Relaxed structures from a DFT study of As on Al's site at the antiphase boundary on (110) in AlAs (F-43m)

They can include metastable forms and reference structures, such as a clean host or a free molecule. Learned potentials proposed many of the starting structures, and made any amorphous part.

A guest at one site (Al107As109), relaxed in r2SCAN:
216
Lattice="0 11.3577 0 -12.0466 0 0 0 0 36.3408" pbc="T T T"
As -12.043 10.093 0.803
Al -6.022 3.06 0.911
Al -1.958 3.079 0.86
As -11.995 4.468 0.888
As -8.022 4.481 0.889
As -3.997 4.458 0.892
Al -9.976 8.73 0.938
Al -6.031 8.742 0.903
Al -2.045 8.691 0.873
As -8.017 10.185 0.918
As -4.027 10.156 0.874
Al -9.997 3.003 1.024
Al -4.08 0.218 2.887
Al -8.13 0.322 2.89
As -10.214 1.528 2.932
As -6.06 1.644 2.924
As -2.076 1.686 2.923
Al -7.999 5.893 2.888
Al -4.005 5.886 2.887
Al 0 5.88 2.888
As -10.028 7.297 2.93
As -6.003 7.321 2.924
As -2.001 7.298 2.92
As -1.103 10.784 2.882
Al -9.982 3.036 4.81
Al -6.013 3.08 4.922
As -11.988 4.478 4.883
As -8.006 4.497 4.886
As -3.984 4.459 4.872
Al -9.978 8.757 4.904
Al -6.032 8.765 4.929
As -8.016 10.195 4.855
As -4.026 10.165 4.895
Al -1.943 3.094 4.978
Al -2.044 8.712 4.956
As -0.001 10.114 4.975
As -6.024 1.549 6.892
As -2.013 1.548 6.916
As -10.008 1.584 6.865
As -10.042 7.238 6.886
As -6.025 7.224 6.888
As -2.02 7.181 6.913
Al -8.033 0.084 6.976
Al -4.027 0.084 6.993
Al -12.017 0.159 6.999
Al -4.033 5.738 6.983
Al -12.032 5.757 6.978
Al -8.032 5.769 6.979
Al -12.031 9.844 8.941
Al -12.031 4.182 8.967
Al -8.031 4.186 8.966
Al -4.027 4.17 8.973
Al -8.015 9.86 8.96
Al -4.007 9.854 8.97
As -10.029 2.719 9.052
As -6.03 2.713 9.061
As -2.003 2.732 9.07
As -10.023 8.399 9.051
As -6.012 8.394 9.055
As -1.998 8.394 9.05
Al -10.031 1.184 11.012
Al -6.022 1.182 11.021
Al -2.002 1.186 11.022
Al -10.033 6.866 11.019
Al -6.017 6.866 11.021
Al -1.999 6.867 11.021
As -12.042 11.135 11.045
As -12.04 5.461 11.07
As -8.025 5.462 11.07
As -4.008 5.463 11.068
As -8.026 11.133 11.068
As -4.01 11.138 11.07
As -10.034 2.624 13.02
As -6.017 2.628 13.024
As -2.001 2.627 13.025
As -10.034 8.307 13.023
As -6.017 8.307 13.026
As -2.002 8.307 13.025
Al -12.041 9.725 13.049
Al -12.039 4.044 13.061
Al -8.027 4.043 13.059
Al -4.009 4.045 13.059
Al -8.026 9.722 13.062
Al -4.01 9.724 13.063
Al -10.033 1.207 15.042
Al -6.018 1.208 15.044
Al -2.002 1.207 15.044
Al -10.034 6.886 15.043
Al -6.018 6.885 15.044
Al -2.002 6.886 15.044
As -12.041 5.466 15.059
As -8.027 5.467 15.058
As -4.01 5.467 15.059
As -12.041 11.146 15.051
As -8.026 11.146 15.059
As -4.01 11.147 15.06
As -10.034 2.625 17.058
As -6.018 2.626 17.06
As -2.002 2.626 17.06
Al -12.041 4.046 17.06
Al -8.027 4.047 17.059
Al -4.01 4.047 17.059
As -10.034 8.305 17.058
As -6.018 8.304 17.059
As -2.002 8.305 17.059
Al -12.041 9.726 17.055
Al -8.026 9.726 17.059
Al -4.011 9.725 17.06
Al -10.034 1.206 19.074
Al -6.018 1.207 19.075
Al -2.003 1.206 19.075
As -12.042 5.467 19.06
As -8.027 5.467 19.06
As -4.01 5.467 19.059
Al -10.034 6.886 19.075
Al -6.019 6.885 19.075
Al -2.002 6.886 19.075
As -12.042 11.145 19.057
As -8.026 11.146 19.06
As -4.011 11.146 19.06
As -10.034 2.626 21.094
As -6.019 2.627 21.094
As -2.003 2.626 21.094
Al -12.042 4.044 21.059
Al -8.027 4.044 21.059
Al -4.011 4.044 21.058
As -10.034 8.306 21.094
As -6.019 8.305 21.094
As -2.003 8.306 21.094
Al -12.042 9.723 21.058
Al -8.026 9.723 21.059
Al -4.011 9.722 21.058
Al -10.034 1.185 23.1
Al -6.019 1.185 23.099
Al -2.003 1.185 23.099
As -12.042 5.458 23.051
As -8.027 5.458 23.051
As -4.011 5.459 23.051
Al -10.034 6.864 23.1
Al -6.019 6.863 23.1
Al -2.003 6.864 23.099
As -12.042 11.137 23.052
As -8.027 11.137 23.051
As -4.011 11.137 23.051
As -10.035 2.718 25.065
As -6.019 2.719 25.062
As -2.003 2.718 25.062
As -10.035 8.397 25.064
As -6.019 8.397 25.063
As -2.003 8.398 25.062
Al -12.042 4.178 25.155
Al -8.027 4.178 25.155
Al -4.011 4.179 25.154
Al -12.042 9.857 25.157
Al -8.027 9.858 25.155
Al -4.012 9.857 25.154
Al -12.042 0.087 27.141
Al -8.027 0.088 27.136
Al -4.012 0.088 27.135
Al -12.042 5.766 27.137
Al -8.028 5.766 27.137
Al -4.011 5.766 27.135
As -10.035 1.547 27.23
As -6.02 1.548 27.227
As -2.003 1.547 27.227
As -10.035 7.226 27.229
As -6.019 7.226 27.227
As -2.003 7.226 27.227
Al -10.035 3.079 29.197
Al -6.02 3.082 29.191
Al -2.003 3.081 29.189
As -12.042 4.486 29.24
As -8.029 4.487 29.241
As -4.011 4.486 29.238
Al -10.036 8.759 29.193
Al -6.02 8.76 29.19
Al -2.004 8.76 29.19
As -12.043 10.165 29.246
As -8.028 10.164 29.238
As -4.012 10.165 29.237
Al -12.042 0.222 31.241
Al -8.029 0.219 31.232
Al -4.013 0.223 31.229
As -10.035 1.639 31.205
As -6.023 1.637 31.193
As -2.003 1.638 31.193
Al -12.042 5.901 31.233
Al -8.028 5.903 31.233
Al -4.013 5.902 31.23
As -10.036 7.321 31.201
As -6.02 7.319 31.194
As -2.003 7.319 31.194
Al -10.03 3.059 33.228
Al -6.03 3.054 33.213
Al -2.004 3.068 33.204
As -12.038 4.478 33.23
As -8.03 4.485 33.232
As -4.022 4.468 33.22
Al -10.03 8.743 33.221
Al -6.018 8.735 33.217
Al -2.006 8.734 33.216
As -8.023 10.157 33.232
As -4.011 10.155 33.225
As -12.043 10.158 33.251
Al -8.036 0.214 35.237
Al -4.03 0.218 35.222
Al -12.027 0.284 35.214
As -6.029 1.642 35.231
As -2.016 1.641 35.216
Al -12.037 5.891 35.237
Al -8.032 5.899 35.239
Al -4.027 5.875 35.223
As -10.041 7.333 35.241
As -6.023 7.316 35.232
As -2.02 7.281 35.203
As -10.016 1.67 35.261

A guest at one site (Al107As109), relaxed in r2SCAN:
216
Lattice="0 11.3577 0 -12.0466 0 0 0 0 36.3408" pbc="T T T"
As 0 10.064 0.774
Al -10.029 3.082 0.884
Al -6.023 3.058 0.901
Al -2.017 3.082 0.884
As -8.02 4.491 0.876
As -4.027 4.491 0.876
As 0 4.483 0.885
Al -10.018 8.709 0.889
Al -6.023 8.738 0.899
Al -2.029 8.709 0.889
As -8.032 10.155 0.886
As -4.014 10.155 0.886
Al -8.013 0.215 2.888
Al -4.033 0.215 2.888
As 0 0.217 2.889
As -6.023 1.638 2.923
As -9.921 1.73 2.926
As -2.125 1.73 2.926
Al -8.027 5.899 2.887
Al -4.02 5.899 2.887
Al 0 5.901 2.887
As -10.036 7.314 2.924
As -6.023 7.323 2.923
As -2.01 7.314 2.924
Al -6.023 3.076 4.933
As -8.016 4.501 4.894
As -4.03 4.501 4.894
As 0 4.491 4.884
Al -10.019 8.733 4.944
Al -2.028 8.733 4.945
Al -6.023 8.76 4.934
As -8.033 10.164 4.884
As -4.014 10.164 4.884
Al -10.026 3.108 4.951
Al -2.021 3.108 4.952
As 0 10.087 5.007
As -6.023 1.542 6.897
As -10.037 1.557 6.901
As -2.01 1.557 6.901
As -10.028 7.206 6.91
As -6.023 7.239 6.908
As -2.019 7.206 6.91
Al -8.034 0.087 6.989
Al -4.013 0.087 6.989
Al 0 0.111 7.028
Al -8.012 5.763 7.004
Al -4.035 5.763 7.004
Al 0 5.762 6.992
Al -8.023 4.17 8.978
Al -4.024 4.17 8.978
Al 0 4.176 8.974
Al -8.034 9.86 8.973
Al -4.013 9.86 8.974
Al 0 9.856 8.983
As -10.037 2.72 9.07
As -6.024 2.704 9.068
As -2.01 2.72 9.07
As -10.038 8.396 9.062
As -6.023 8.409 9.072
As -2.008 8.396 9.062
Al -10.04 1.183 11.03
Al -6.023 1.176 11.031
Al -2.006 1.183 11.03
Al -10.039 6.864 11.026
Al -6.023 6.866 11.028
Al -2.008 6.864 11.026
As -8.03 5.459 11.075
As -4.017 5.459 11.075
As 0 5.459 11.074
As -8.034 11.135 11.078
As -4.013 11.135 11.078
As 0 11.134 11.086
As -10.039 2.627 13.032
As -6.023 2.625 13.03
As -2.008 2.627 13.032
As -10.039 8.303 13.033
As -6.023 8.305 13.033
As -2.008 8.303 13.033
Al -8.031 4.043 13.066
Al -4.016 4.043 13.066
Al 0 4.044 13.066
Al -8.032 9.719 13.068
Al -4.014 9.719 13.068
Al 0 9.719 13.075
Al -10.039 1.205 15.05
Al -6.023 1.205 15.048
Al -2.008 1.205 15.05
As -8.031 5.465 15.065
As -4.016 5.465 15.065
As 0 5.465 15.065
Al -10.039 6.882 15.05
Al -6.023 6.883 15.05
Al -2.008 6.882 15.05
As -8.031 11.145 15.064
As -4.015 11.145 15.064
As 0 11.145 15.069
As -10.039 2.624 17.064
As -6.023 2.624 17.063
As -2.008 2.624 17.064
Al -8.031 4.044 17.063
Al -4.016 4.044 17.063
Al 0 4.044 17.063
As -10.039 8.303 17.063
As -6.023 8.303 17.063
As -2.008 8.303 17.063
Al -8.031 9.723 17.063
Al -4.015 9.723 17.063
Al 0 9.723 17.065
Al -10.039 1.204 19.077
Al -6.023 1.204 19.077
Al -2.008 1.204 19.077
As -8.031 5.465 19.062
As -4.016 5.465 19.062
As 0 5.465 19.062
Al -10.039 6.883 19.077
Al -6.023 6.883 19.077
Al -2.008 6.883 19.077
As -8.031 11.144 19.062
As -4.015 11.144 19.062
As 0 11.144 19.063
As -10.039 2.625 21.095
As -6.023 2.625 21.095
As -2.008 2.625 21.095
Al -8.031 4.042 21.059
Al -4.016 4.042 21.059
Al 0 4.042 21.059
As -10.039 8.304 21.095
As -6.023 8.304 21.095
As -2.008 8.304 21.095
Al -8.031 9.72 21.059
Al -4.015 9.72 21.059
Al 0 9.72 21.058
As -8.031 5.457 23.049
As -4.016 5.457 23.049
As 0 5.457 23.05
As -8.031 11.136 23.049
As -4.015 11.136 23.049
As 0 11.136 23.048
Al -10.039 1.183 23.098
Al -6.023 1.182 23.098
Al -2.008 1.183 23.098
Al -10.039 6.861 23.098
Al -6.023 6.862 23.098
Al -2.008 6.861 23.098
As -10.039 2.717 25.059
As -6.023 2.716 25.059
As -2.008 2.717 25.059
As -10.039 8.396 25.059
As -6.023 8.396 25.059
As -2.008 8.396 25.059
Al 0 9.855 25.148
Al -8.03 4.176 25.151
Al -4.016 4.176 25.15
Al 0 4.176 25.151
Al -8.031 9.855 25.151
Al -4.015 9.855 25.151
Al -8.032 0.086 27.132
Al -4.015 0.086 27.132
Al 0 0.087 27.126
Al -8.03 5.764 27.13
Al -4.016 5.764 27.13
Al 0 5.764 27.131
As -10.039 1.546 27.223
As -6.023 1.545 27.223
As -2.008 1.546 27.223
As -10.039 7.223 27.221
As -6.023 7.224 27.222
As -2.008 7.223 27.221
Al -10.039 3.081 29.184
Al -6.023 3.079 29.184
Al -2.008 3.081 29.184
As -8.03 4.485 29.232
As -4.016 4.485 29.232
As 0 4.485 29.233
Al -10.039 8.756 29.183
Al -6.023 8.758 29.184
Al -2.008 8.756 29.183
As -8.032 10.161 29.233
As -4.015 10.161 29.233
As 0 10.16 29.224
Al -8.033 0.22 31.223
Al -4.013 0.22 31.223
Al 0 0.221 31.211
As -10.039 1.638 31.186
As -6.023 1.632 31.184
As -2.007 1.638 31.186
Al -8.03 5.899 31.224
Al -4.016 5.899 31.224
Al 0 5.899 31.226
As -10.038 7.315 31.188
As -6.023 7.318 31.189
As -2.008 7.315 31.188
Al -6.023 3.048 33.203
Al -10.038 3.057 33.206
Al -2.008 3.057 33.206
As -8.027 4.469 33.217
As -4.02 4.469 33.217
As 0 4.474 33.223
Al -10.038 8.738 33.206
Al -6.023 8.746 33.203
Al -2.008 8.738 33.206
As -8.033 10.159 33.223
As -4.013 10.159 33.223
As 0 10.157 33.206
Al -8.031 0.218 35.225
Al -4.015 0.218 35.225
Al 0 0.223 35.201
As -10.038 1.641 35.225
As -6.023 1.638 35.226
As -2.008 1.641 35.225
Al -8.017 5.896 35.209
Al -4.03 5.896 35.209
Al 0 5.898 35.221
As -10.028 7.303 35.21
As -6.023 7.33 35.215
As -2.018 7.303 35.21

A guest at one site (Al107As109), relaxed in r2SCAN:
216
Lattice="0 11.3577 0 -12.0466 0 0 0 0 36.3408" pbc="T T T"
As -10.04 3.034 0.915
Al -6.016 3.048 0.905
Al -2.016 3.048 0.905
As -4.016 4.475 0.889
As -7.952 4.557 0.881
As -0.08 4.558 0.881
Al -10.039 8.746 0.905
Al -6.025 8.743 0.904
Al -2.007 8.743 0.905
As -12.045 10.167 0.892
As -8.033 10.167 0.892
As -4.016 10.162 0.889
Al -8.015 0.194 2.923
Al -4.016 0.221 2.894
Al -0.016 0.194 2.923
As -6.027 1.637 2.931
As -2.005 1.637 2.931
Al -8.029 5.922 2.912
Al -4.016 5.898 2.89
Al -0.004 5.923 2.912
As -10.039 7.329 2.928
As -6.015 7.327 2.93
As -2.017 7.327 2.931
As -10.039 1.54 3.111
Al -6.023 3.08 4.937
Al -2.008 3.08 4.937
As -8.03 4.489 4.889
As -4.016 4.485 4.885
As -0.002 4.49 4.889
Al -10.039 8.756 4.945
As -8.015 10.137 4.909
As -0.016 10.137 4.909
As -4.016 10.168 4.892
Al -10.039 3.092 4.987
Al -6.008 8.745 4.953
Al -2.023 8.745 4.953
As -6.025 1.547 6.901
As -2.007 1.547 6.901
As -10.039 1.555 6.923
As -10.039 7.218 6.904
As -6.018 7.211 6.912
As -2.014 7.211 6.912
Al -12.044 0.089 6.994
Al -8.034 0.089 6.994
Al -4.016 0.09 6.994
Al -4.016 5.748 7
Al -8.031 5.759 7
Al -0.001 5.759 6.999
Al -12.041 4.17 8.982
Al -8.037 4.17 8.982
Al -4.016 4.165 8.979
Al -8.032 9.857 8.974
Al -4.016 9.855 8.973
Al 0 9.857 8.974
As -10.039 2.711 9.099
As -6.027 2.713 9.068
As -2.005 2.713 9.068
As -10.039 8.395 9.065
As -6.023 8.396 9.067
As -2.009 8.396 9.067
Al -10.039 1.179 11.047
Al -6.025 1.178 11.029
Al -2.006 1.178 11.029
Al -10.039 6.862 11.028
Al -6.023 6.862 11.029
Al -2.009 6.862 11.029
As -8.03 5.459 11.078
As -4.016 5.456 11.075
As -0.001 5.459 11.078
As -8.032 11.131 11.08
As -4.016 11.134 11.076
As 0 11.131 11.08
As -10.039 2.625 13.043
As -6.024 2.624 13.03
As -2.008 2.624 13.03
As -10.039 8.302 13.033
As -6.022 8.303 13.034
As -2.01 8.303 13.034
Al -8.031 4.041 13.068
Al -4.016 4.04 13.066
Al 0 4.041 13.068
Al -8.031 9.717 13.07
Al -4.016 9.72 13.068
Al -0.001 9.717 13.07
Al -6.024 1.204 15.048
Al -2.008 1.204 15.048
Al -10.039 6.882 15.049
Al -6.023 6.882 15.05
Al -2.009 6.882 15.05
Al -10.039 1.203 15.055
As -8.031 5.465 15.065
As -4.016 5.463 15.064
As -0.001 5.465 15.065
As -8.031 11.143 15.065
As -4.016 11.145 15.064
As -0.001 11.144 15.065
As -10.039 2.625 17.066
As -6.024 2.624 17.062
As -2.008 2.624 17.062
Al -8.031 4.044 17.063
Al -4.016 4.043 17.062
Al -0.001 4.044 17.063
As -10.039 8.303 17.062
As -6.023 8.303 17.063
As -2.009 8.303 17.063
Al -8.031 9.722 17.063
Al -4.016 9.724 17.062
Al -0.001 9.722 17.063
Al -10.039 1.204 19.076
Al -6.024 1.204 19.075
Al -2.008 1.204 19.075
As -8.031 5.466 19.06
As -4.016 5.465 19.06
As -0.001 5.466 19.06
Al -10.039 6.884 19.075
Al -6.023 6.883 19.076
Al -2.009 6.883 19.075
As -8.031 11.144 19.061
As -4.016 11.145 19.06
As -0.001 11.144 19.061
As -10.039 2.627 21.091
As -6.024 2.626 21.093
As -2.008 2.626 21.093
Al -8.031 4.043 21.056
Al -4.016 4.042 21.057
Al -0.001 4.043 21.056
As -10.039 8.305 21.093
As -6.023 8.305 21.093
As -2.009 8.305 21.093
Al -8.031 9.721 21.057
Al -4.016 9.722 21.057
Al -0.001 9.721 21.057
As -8.031 5.459 23.046
As -4.016 5.458 23.047
As -0.001 5.459 23.046
As -8.031 11.137 23.047
As -4.016 11.138 23.047
As -0.001 11.137 23.047
Al -10.039 1.184 23.091
Al -6.024 1.184 23.096
Al -2.008 1.184 23.096
Al -10.039 6.863 23.095
Al -6.023 6.863 23.095
Al -2.009 6.863 23.095
As -10.039 2.72 25.046
As -6.024 2.719 25.057
As -2.008 2.719 25.057
Al -8.032 4.178 25.146
Al -4.016 4.178 25.149
Al 0 4.178 25.146
As -10.039 8.398 25.056
As -6.023 8.398 25.055
As -2.009 8.398 25.055
Al -8.031 9.856 25.147
Al -4.016 9.858 25.148
Al -0.001 9.856 25.147
Al -8.032 0.087 27.127
Al -4.016 0.088 27.128
Al 0 0.087 27.127
Al -8.031 5.769 27.125
Al -4.016 5.767 27.128
Al -0.001 5.769 27.125
As -10.039 1.548 27.207
As -6.024 1.546 27.219
As -2.008 1.546 27.219
As -10.039 7.227 27.219
As -6.023 7.227 27.218
As -2.009 7.227 27.218
Al -10.039 3.084 29.158
Al -6.026 3.082 29.179
Al -2.006 3.082 29.179
As -8.032 4.488 29.225
As -4.016 4.482 29.227
As 0 4.488 29.225
Al -10.039 8.762 29.181
Al -6.022 8.761 29.179
Al -2.01 8.761 29.179
As -8.03 10.165 29.229
As -4.016 10.168 29.231
As -0.002 10.165 29.229
Al -8.031 0.224 31.219
Al -4.016 0.231 31.219
Al -0.001 0.224 31.219
As -10.039 1.64 31.152
As -6.026 1.644 31.187
As -2.006 1.644 31.187
Al -8.029 5.905 31.216
Al -4.016 5.894 31.218
Al -0.003 5.905 31.216
As -10.039 7.319 31.185
As -6.018 7.315 31.18
As -2.014 7.315 31.18
Al -10.039 3.072 33.154
Al -6.023 3.062 33.207
Al -2.008 3.062 33.207
As -8.03 4.483 33.215
As -4.016 4.48 33.225
As -0.002 4.483 33.215
Al -10.039 8.743 33.2
Al -6.011 8.738 33.194
Al -2.02 8.738 33.194
As -8.022 10.146 33.21
As -0.01 10.146 33.21
As -4.016 10.169 33.217
As -10.039 1.573 35.081
Al -8.017 0.202 35.21
Al -4.016 0.221 35.226
Al -0.015 0.202 35.21
As -6.025 1.642 35.224
As -2.006 1.642 35.224
Al -8.028 5.925 35.198
Al -4.016 5.899 35.227
Al -0.004 5.925 35.198
As -10.039 7.333 35.223
As -6.015 7.333 35.219
As -2.017 7.334 35.219

A guest at one site (Al107As109), relaxed in r2SCAN:
216
Lattice="0 11.3577 0 -12.0466 0 0 0 0 36.3408" pbc="T T T"
Al -10.039 3.057 0.904
Al -6.023 3.057 0.906
Al -2.008 3.057 0.904
As -8.031 4.475 0.89
As -4.016 4.475 0.89
As 0 4.475 0.888
Al -10.039 8.737 0.906
Al -6.023 8.736 0.904
Al -2.008 8.737 0.906
As -8.031 10.154 0.89
As -4.016 10.154 0.89
As 0 10.154 0.891
Al -8.031 0.216 2.888
Al -4.016 0.216 2.888
Al 0 0.215 2.888
As -10.039 1.632 2.922
As -6.023 1.633 2.925
As -2.008 1.632 2.922
Al -8.031 5.895 2.887
Al -4.015 5.895 2.887
Al 0 5.897 2.882
As -10.039 7.312 2.924
As -6.023 7.311 2.922
As -2.008 7.312 2.924
Al -10.039 3.072 4.924
Al -6.023 3.074 4.928
Al -2.008 3.072 4.924
As -8.032 4.478 4.879
As -4.015 4.478 4.879
As 0 4.477 4.87
Al -10.038 8.75 4.929
Al -6.023 8.749 4.926
Al -2.008 8.75 4.929
As -8.031 10.154 4.878
As -4.016 10.154 4.878
As 0 10.153 4.88
As -10.039 1.532 6.883
As -6.023 1.536 6.89
As -2.008 1.532 6.883
As -10.038 7.214 6.893
As -6.023 7.212 6.888
As -2.009 7.214 6.893
Al -8.03 0.076 6.979
Al -4.017 0.076 6.979
Al 0 0.074 6.981
Al -8.031 5.753 6.982
Al -4.016 5.753 6.982
Al 0 5.754 6.969
Al 0 4.155 8.936
As -10.039 2.698 9.048
As -2.008 2.698 9.048
Al -8.031 4.159 8.96
Al -4.016 4.159 8.96
Al -8.029 9.844 8.959
Al -4.018 9.844 8.959
Al 0 9.847 8.966
As -6.024 2.699 9.059
As -10.038 8.388 9.057
As -6.024 8.382 9.052
As -2.009 8.388 9.057
Al -10.035 1.163 11.007
Al -6.024 1.163 11.022
Al -2.013 1.163 11.007
As 0 5.448 11.024
Al -10.038 6.848 11.016
Al -6.024 6.843 11.009
Al -2.009 6.848 11.016
As -8.032 5.442 11.061
As -4.015 5.442 11.061
As -8.031 11.112 11.069
As -4.016 11.112 11.069
As 0 11.118 11.075
As -10.027 2.61 13.007
As -6.024 2.61 13.027
As -2.02 2.61 13.007
Al 0 4.023 13.004
As -10.045 8.271 13.039
As -6.023 8.274 13.015
As -2.002 8.271 13.039
Al -8.026 4.029 13.051
Al -4.021 4.029 13.051
Al -8.027 9.689 13.057
Al -4.02 9.689 13.057
Al 0 9.696 13.067
Al -10.015 1.152 15.012
Al -6.023 1.194 15.049
Al -2.032 1.152 15.012
As 0 5.514 14.989
As -8.02 5.457 15.055
As -4.027 5.457 15.055
Al -9.992 6.902 15.103
Al -6.023 6.895 15.06
Al -2.055 6.902 15.103
As -8.009 11.104 15.053
As -4.038 11.104 15.053
As 0 11.114 15.063
As 0 3.259 15.965
As -9.956 2.562 17.068
As -6.024 2.627 17.067
As -2.091 2.562 17.068
Al -8.008 4.109 17.092
Al -4.039 4.109 17.092
As -10.035 8.296 17.116
As -6.023 8.307 17.08
As -2.012 8.296 17.116
Al -8.037 9.721 17.082
Al -4.01 9.72 17.082
Al 0 9.702 17.067
As 0 5.365 18.902
Al -6.023 1.224 19.099
As -8.052 5.503 19.09
As -3.995 5.503 19.09
Al -10.149 6.835 19.131
Al -1.898 6.835 19.131
Al -6.024 6.893 19.103
As 0 11.128 19.075
As -8.038 11.171 19.064
As -4.009 11.171 19.064
Al -10.07 1.207 19.157
Al -1.977 1.207 19.157
Al 0 4.162 20.991
As -6.024 2.643 21.11
As -10.066 2.671 21.123
As -1.981 2.671 21.123
Al -8.036 4.052 21.067
Al -4.011 4.052 21.067
As -10.035 8.319 21.113
As -6.024 8.333 21.105
As -2.012 8.319 21.113
Al -8.04 9.74 21.074
Al -4.007 9.74 21.074
Al 0 9.72 21.097
Al -10.044 1.211 23.113
Al -6.023 1.201 23.114
Al -2.003 1.211 23.113
As -8.033 5.475 23.057
As -4.014 5.475 23.057
As 0 5.473 23.066
Al -10.046 6.881 23.115
Al -6.024 6.878 23.107
Al -2.001 6.881 23.115
As -8.035 11.161 23.061
As -4.012 11.162 23.061
As 0 11.159 23.068
As -10.04 2.738 25.078
As -6.023 2.737 25.074
As -2.007 2.738 25.078
As -10.038 8.413 25.077
As -6.023 8.414 25.068
As -2.009 8.413 25.077
Al -8.031 4.197 25.16
Al -4.016 4.197 25.16
Al 0 4.198 25.163
Al -8.032 9.874 25.16
Al -4.015 9.874 25.16
Al 0 9.871 25.166
Al -8.03 0.102 27.142
Al -4.016 0.102 27.142
Al 0 0.101 27.145
Al -8.031 5.782 27.142
Al -4.016 5.782 27.142
Al 0 5.78 27.145
As -10.038 1.56 27.237
As -6.023 1.561 27.235
As -2.008 1.56 27.237
As -10.039 7.24 27.239
As -6.023 7.241 27.232
As -2.008 7.24 27.239
Al -10.039 3.092 29.197
Al -6.023 3.092 29.197
Al -2.008 3.092 29.197
As -8.031 4.496 29.244
As -4.016 4.497 29.244
As 0 4.496 29.247
Al -10.039 8.771 29.198
Al -6.023 8.771 29.195
Al -2.008 8.771 29.198
As -8.031 10.175 29.244
As -4.016 10.175 29.244
As 0 10.175 29.247
Al -8.031 0.23 31.236
Al -4.016 0.23 31.236
Al 0 0.23 31.237
As -10.039 1.646 31.201
As -6.023 1.647 31.2
As -2.008 1.646 31.201
Al -8.031 5.909 31.236
Al -4.016 5.909 31.236
Al 0 5.909 31.237
As -10.039 7.325 31.202
As -6.023 7.325 31.199
As -2.008 7.325 31.202
Al -10.039 3.064 33.218
Al -6.023 3.064 33.218
Al -2.008 3.064 33.218
As -8.031 4.482 33.233
As -4.016 4.482 33.233
As 0 4.482 33.233
Al -10.039 8.743 33.219
Al -6.023 8.742 33.217
Al -2.008 8.743 33.219
As -8.031 10.161 33.233
As -4.016 10.161 33.233
As 0 10.16 33.234
Al -8.031 0.221 35.232
Al -4.016 0.221 35.232
Al 0 0.22 35.233
As -10.039 1.64 35.232
As -6.023 1.641 35.233
As -2.008 1.64 35.232
Al -8.031 5.899 35.232
Al -4.016 5.899 35.232
Al 0 5.9 35.231
As -10.039 7.32 35.233
As -6.023 7.319 35.232
As -2.008 7.32 35.233
